Relaxed structures: P63/mmc Nb2AlC(0001) on Fm-3m TaN(100)

8 cells of Nb2AlC(0001) on 7 of TaN(100), with [11-20] along [011]; the film is strained by +1.2% and +0.2% in the plane and −0.5% along its normal. The learned potential PET-MAD placed the film on the substrate, for up to three pairs of terminations. DFT then relaxed up to 6 Å on each side of the interface, with the rest of the substrate held and the rest of the film rigid, and the same atoms of each slab alone.

The interface (16 Al, 16 C, 42 N, 32 Nb and 42 Ta atoms), relaxed in r2SCAN+rVV10:
148
Lattice="3.1032 0 0 0 21.7221 0 0 0 38.4" pbc="T T F"
N 2.826 3.003 6.512
N 2.826 6.106 6.512
N 2.826 9.209 6.512
N 2.826 12.312 6.512
N 2.826 15.415 6.512
N 2.826 18.518 6.512
N 2.826 21.622 6.512
Ta 1.272 1.448 6.873
Ta 1.272 4.551 6.873
Ta 1.272 7.654 6.873
Ta 1.272 10.757 6.873
Ta 1.272 13.86 6.873
Ta 1.272 16.963 6.873
Ta 1.272 20.067 6.873
Ta 2.865 3.025 8.798
Ta 2.865 6.128 8.798
Ta 2.865 9.231 8.798
Ta 2.865 12.334 8.798
Ta 2.865 15.437 8.798
Ta 2.865 18.54 8.798
Ta 2.865 21.644 8.798
N 1.314 1.476 9.049
N 1.314 4.58 9.049
N 1.314 7.683 9.049
N 1.314 10.786 9.049
N 1.314 13.889 9.049
N 1.314 16.992 9.049
N 1.314 20.095 9.049
N 2.802 3.011 11.053
N 2.802 6.114 11.053
N 2.802 9.217 11.053
N 2.802 12.32 11.053
N 2.802 15.423 11.053
N 2.802 18.526 11.053
N 2.802 21.629 11.053
Ta 1.259 1.462 11.264
Ta 1.259 4.565 11.264
Ta 1.259 7.668 11.264
Ta 1.259 10.771 11.264
Ta 1.259 13.874 11.264
Ta 1.259 16.978 11.264
Ta 1.259 20.081 11.264
Ta 3.063 3.005 13.233
Ta 3.065 9.136 13.245
Ta 3.031 12.304 13.244
Ta 3.069 6.052 13.252
Ta 2.993 15.45 13.28
Ta 2.98 18.598 13.275
Ta 3 21.636 13.283
N 1.476 1.444 13.533
N 1.5 7.597 13.54
N 1.488 10.719 13.518
N 1.461 13.892 13.503
N 1.437 17.015 13.539
N 1.505 4.539 13.569
N 1.443 20.122 13.604
N 3.003 3.042 15.342
N 2.986 12.287 15.432
N 2.986 18.558 15.444
N 3.003 9.204 15.494
N 3.01 6.043 15.553
N 2.989 15.461 15.603
N 2.998 21.607 15.642
Ta 1.445 1.607 15.739
Ta 1.458 7.642 15.707
Ta 1.427 10.769 15.727
Ta 1.428 13.792 15.748
Ta 1.443 4.477 15.828
Ta 1.431 17.115 15.821
Ta 1.431 20.018 15.949
Ta 3.013 12.008 17.689
Ta 2.997 0.406 17.828
Ta 3.026 6.258 17.804
Ta 3.031 9.066 17.787
Ta 2.986 15.107 17.841
N 1.436 16.685 17.8
Ta 3.016 3.286 17.964
N 1.474 10.549 18.047
N 1.447 20.629 17.999
N 1.47 4.759 18.122
Ta 1.437 18.635 18.454
N 1.457 7.667 18.714
N 1.44 1.607 18.964
N 1.439 14.41 19.124
Nb 1.452 10.681 20.234
Nb 1.451 5.034 20.341
Nb 3 13.372 20.311
Nb 1.442 21.286 20.269
Nb 3.002 7.791 20.41
Nb 1.441 16.058 20.445
Nb 2.997 2.245 20.493
Nb 2.993 18.677 20.693
C 1.446 3.287 21.633
C 3.001 5.953 21.629
C 1.45 8.802 21.551
C 3.001 11.491 21.561
C 2.994 0.482 21.666
C 1.444 14.201 21.719
C 2.993 16.869 21.784
C 1.442 19.604 21.844
Nb 1.449 6.914 22.821
Nb 2.999 9.674 22.804
Nb 1.444 1.47 22.901
Nb 2.998 4.18 22.866
Nb 1.447 12.347 22.857
Nb 2.995 15.053 22.922
Nb 1.442 17.771 23.014
Nb 2.994 20.544 22.974
Al 2.993 2.407 25.136
Al 1.442 5.122 25.136
Al 2.993 7.837 25.136
Al 1.442 10.553 25.136
Al 2.993 13.268 25.136
Al 1.442 15.983 25.136
Al 2.993 18.698 25.136
Al 1.442 21.414 25.136
Nb 1.447 1.497 27.359
Nb 2.998 4.213 27.359
Nb 1.447 6.928 27.359
Nb 2.998 9.643 27.359
Nb 1.447 12.358 27.359
Nb 2.998 15.074 27.359
Nb 1.447 17.789 27.359
Nb 2.998 20.504 27.359
C 2.997 0.591 28.6
C 1.445 3.306 28.6
C 2.997 6.021 28.6
C 1.445 8.736 28.6
C 2.997 11.452 28.6
C 1.445 14.167 28.6
C 2.997 16.882 28.6
C 1.445 19.598 28.6
Nb 2.998 2.398 29.827
Nb 1.446 5.113 29.827
Nb 2.998 7.828 29.827
Nb 1.446 10.544 29.827
Nb 2.998 13.259 29.827
Nb 1.446 15.974 29.827
Nb 2.998 18.689 29.827
Nb 1.446 21.405 29.827
Al 1.452 1.498 32.028
Al 3.004 4.214 32.028
Al 1.452 6.929 32.028
Al 3.004 9.644 32.028
Al 1.452 12.359 32.028
Al 3.004 15.075 32.028
Al 1.452 17.79 32.028
Al 3.004 20.505 32.028

The strained slab of P63/mmc Nb2AlC(0001) alone (16 Al, 16 C and 32 Nb atoms), relaxed in r2SCAN+rVV10:
64
Lattice="3.1032 0 0 0 21.7221 0 0 0 25.6" pbc="T T F"
Nb 2.868 2.318 7.003
Nb 1.316 5.033 7.003
Nb 2.868 7.748 7.003
Nb 1.316 10.464 7.003
Nb 2.868 13.179 7.003
Nb 1.316 15.894 7.003
Nb 2.868 18.609 7.003
Nb 1.316 21.325 7.003
C 2.868 0.505 8.163
C 1.316 3.22 8.163
C 2.868 5.935 8.163
C 1.316 8.65 8.163
C 2.868 11.366 8.163
C 1.316 14.081 8.163
C 2.868 16.796 8.163
C 1.316 19.511 8.163
Nb 1.316 1.409 9.419
Nb 2.868 4.125 9.419
Nb 1.316 6.84 9.419
Nb 2.868 9.555 9.419
Nb 1.316 12.27 9.419
Nb 2.868 14.985 9.419
Nb 1.316 17.701 9.419
Nb 2.868 20.416 9.419
Al 2.866 2.328 11.667
Al 1.315 5.044 11.667
Al 2.866 7.759 11.667
Al 1.315 10.474 11.667
Al 2.866 13.19 11.667
Al 1.315 15.905 11.667
Al 2.866 18.62 11.667
Al 1.315 21.335 11.667
Nb 1.32 1.419 13.889
Nb 2.871 4.134 13.889
Nb 1.32 6.85 13.889
Nb 2.871 9.565 13.889
Nb 1.32 12.28 13.889
Nb 2.871 14.995 13.889
Nb 1.32 17.711 13.889
Nb 2.871 20.426 13.889
C 2.87 0.512 15.131
C 1.318 3.228 15.131
C 2.87 5.943 15.131
C 1.318 8.658 15.131
C 2.87 11.373 15.131
C 1.318 14.089 15.131
C 2.87 16.804 15.131
C 1.318 19.519 15.131
Nb 2.871 2.32 16.357
Nb 1.319 5.035 16.357
Nb 2.871 7.75 16.357
Nb 1.319 10.465 16.357
Nb 2.871 13.181 16.357
Nb 1.319 15.896 16.357
Nb 2.871 18.611 16.357
Nb 1.319 21.326 16.357
Al 1.325 1.42 18.558
Al 2.877 4.135 18.558
Al 1.325 6.851 18.558
Al 2.877 9.566 18.558
Al 1.325 12.281 18.558
Al 2.877 14.996 18.558
Al 1.325 17.712 18.558
Al 2.877 20.427 18.558
